Relaxed structures: Pmn21 WTe2(001) on Pnnm FeP2(010)

3 cells of WTe2(001) on 5 of FeP2(010), with [1-10] along [10-2]; the film is strained by +4.1% and −2.8% in the plane and +0.4% along its normal. The learned potential PET-MAD placed the film on the substrate, for up to three pairs of terminations. DFT then relaxed up to 6 Å on each side of the interface, with the rest of the substrate held and the rest of the film rigid, and the same atoms of each slab alone.

The interface (40 Fe, 80 P, 24 Te and 12 W atoms), relaxed in r2SCAN+rVV10:
156
Lattice="-5.4215 4.9182 0 -8.1323 -4.9182 0 0 0 48" pbc="T T F"
P -10.842 -0.813 6.516
P -8.131 -0.813 6.516
P -5.42 -0.813 6.516
P -2.709 -0.813 6.516
P -5.42 4.105 6.516
Fe -9.489 -2.378 7.351
Fe -6.778 -2.378 7.351
Fe -4.067 -2.378 7.351
Fe -6.778 2.541 7.351
Fe -4.067 2.541 7.351
P -8.132 -4.019 7.962
P -10.842 0.899 7.962
P -8.132 0.899 7.962
P -5.421 0.899 7.962
P -2.71 0.899 7.962
P -9.488 -1.609 9.333
P -6.777 -1.609 9.333
P -4.066 -1.609 9.333
P -6.777 3.309 9.333
P -4.066 3.309 9.333
Fe -8.132 -4.913 10.049
Fe -10.842 0.005 10.049
Fe -8.132 0.005 10.049
Fe -5.421 0.005 10.049
Fe -2.71 0.005 10.049
P -9.487 -3.312 10.778
P -6.776 -3.312 10.778
P -9.487 1.607 10.778
P -6.776 1.607 10.778
P -4.065 1.607 10.778
P -10.843 -0.84 12.104
P -8.132 -0.84 12.104
P -5.421 -0.84 12.104
P -2.711 -0.84 12.104
P -5.421 4.078 12.104
Fe -9.488 -2.459 12.839
Fe -6.777 -2.459 12.839
Fe -4.066 -2.459 12.839
Fe -6.777 2.459 12.839
Fe -4.066 2.459 12.839
P -8.132 -4.078 13.574
P -10.843 0.84 13.574
P -8.132 0.84 13.574
P -5.421 0.84 13.574
P -2.711 0.84 13.574
P -9.488 -1.619 14.915
P -6.777 -1.619 14.915
P -4.066 -1.619 14.915
P -6.777 3.299 14.915
P -4.066 3.299 14.915
Fe -10.843 0 15.65
Fe -8.132 0 15.65
Fe -5.421 0 15.65
Fe -2.711 0 15.65
Fe 0 0 15.65
P -9.488 -3.299 16.384
P -6.777 -3.299 16.384
P -9.488 1.619 16.384
P -6.777 1.619 16.384
P -4.066 1.619 16.384
P -10.843 -0.84 17.726
P -8.132 -0.84 17.726
P -5.421 -0.84 17.726
P -2.711 -0.84 17.726
P -5.421 4.078 17.726
Fe -9.488 -2.459 18.46
Fe -6.777 -2.459 18.46
Fe -4.066 -2.459 18.46
Fe -6.777 2.459 18.46
Fe -4.066 2.459 18.46
P -8.132 -4.078 19.195
P -10.843 0.84 19.195
P -8.132 0.84 19.195
P -5.421 0.84 19.195
P -2.711 0.84 19.195
P -9.488 -1.619 20.536
P -6.777 -1.619 20.536
P -4.066 -1.619 20.536
P -6.777 3.299 20.536
P -4.066 3.299 20.536
Fe -10.843 0 21.271
Fe -8.132 0 21.271
Fe -5.421 0 21.271
Fe -2.711 0 21.271
Fe 0 0 21.271
P -9.488 -3.299 22.005
P -6.777 -3.299 22.005
P -9.488 1.619 22.005
P -6.777 1.619 22.005
P -4.066 1.619 22.005
P -10.842 -0.854 23.345
P -2.708 -0.853 23.347
P -8.134 -0.849 23.346
P -5.417 -0.847 23.347
P -5.417 4.066 23.353
Fe -9.484 -2.469 24.085
Fe -6.774 -2.455 24.069
Fe -9.486 2.454 24.083
Fe -6.772 2.455 24.083
Fe -4.062 2.45 24.086
P -8.123 -4.07 24.809
P -10.841 0.843 24.797
P -8.132 0.847 24.806
P -5.416 0.847 24.812
P -2.705 0.839 24.808
P -9.48 -1.638 26.195
P -6.768 -1.605 26.152
P -4.066 -1.626 26.198
P -6.761 3.292 26.19
P -4.058 3.285 26.201
Fe -8.118 -4.852 26.793
Fe -10.831 0.038 26.766
Fe -2.698 0.04 26.785
Fe -8.133 0.055 26.779
Fe -5.414 0.064 26.793
P -6.721 -3.268 27.628
P -9.478 -3.314 27.716
P -9.505 1.594 27.701
P -6.789 1.617 27.684
P -4.03 1.603 27.702
Te -7.222 -3.766 30.846
Te -6.281 -0.471 30.781
Te -5.405 2.848 30.816
Te -9.847 -1.264 31.379
Te -2.599 0.354 31.402
Te -8.931 2.004 31.412
W -7.369 -1.935 32.781
W -6.47 1.335 32.775
W -5.582 4.613 32.836
W -4.64 -0.819 32.941
W -3.73 2.468 32.938
W -10.962 0.822 32.958
Te -9.411 -3.103 34.327
Te -8.494 0.161 34.316
Te -7.611 3.429 34.331
Te -5.72 -2.287 34.929
Te -12.024 -0.659 34.944
Te -4.81 0.989 34.918
Te -8.253 -1.65 37.946
Te -1.024 -0.011 37.946
Te -7.349 1.629 37.946
Te -4.652 -0.828 38.549
Te -10.977 0.811 38.549
Te -3.748 2.451 38.549
W -8.043 -3.474 39.922
W -7.14 -0.195 39.922
W -6.236 3.084 39.922
W -9.857 -1.253 40.101
W -2.628 0.387 40.101
W -8.953 2.026 40.101
Te -6.014 -2.261 41.483
Te -12.339 -0.621 41.483
Te -5.11 1.018 41.483
Te -9.643 -3.077 42.076
Te -2.414 -1.438 42.076
Te -8.739 0.202 42.076

The strained slab of Pmn21 WTe2(001) alone (24 Te and 12 W atoms), relaxed in r2SCAN+rVV10:
36
Lattice="-5.4215 4.9182 0 -8.1323 -4.9182 0 0 0 25.6" pbc="T T F"
Te -7.072 -3.594 7.165
Te -6.168 -0.316 7.164
Te -5.266 2.963 7.166
Te -9.711 -1.137 7.749
Te -2.482 0.502 7.749
Te -8.808 2.141 7.75
W -7.247 -1.786 9.145
W -6.344 1.491 9.145
W -5.44 4.771 9.145
W -4.52 -0.693 9.298
W -10.846 0.943 9.299
W -3.617 2.584 9.299
Te -9.287 -2.982 10.684
Te -8.383 0.296 10.685
Te -7.479 3.576 10.684
Te -5.59 -2.166 11.28
Te -11.916 -0.527 11.281
Te -4.688 1.113 11.281
Te -8.074 -1.551 14.322
Te -0.845 0.089 14.322
Te -7.17 1.728 14.322
Te -4.473 -0.729 14.925
Te -10.798 0.911 14.925
Te -3.57 2.55 14.925
W -7.864 -3.374 16.297
W -6.961 -0.096 16.297
W -6.057 3.183 16.297
W -9.678 -1.153 16.477
W -2.449 0.486 16.477
W -8.774 2.126 16.477
Te -5.835 -2.161 17.858
Te -12.16 -0.522 17.858
Te -4.931 1.118 17.858
Te -9.464 -2.978 18.451
Te -2.235 -1.338 18.451
Te -8.56 0.301 18.451
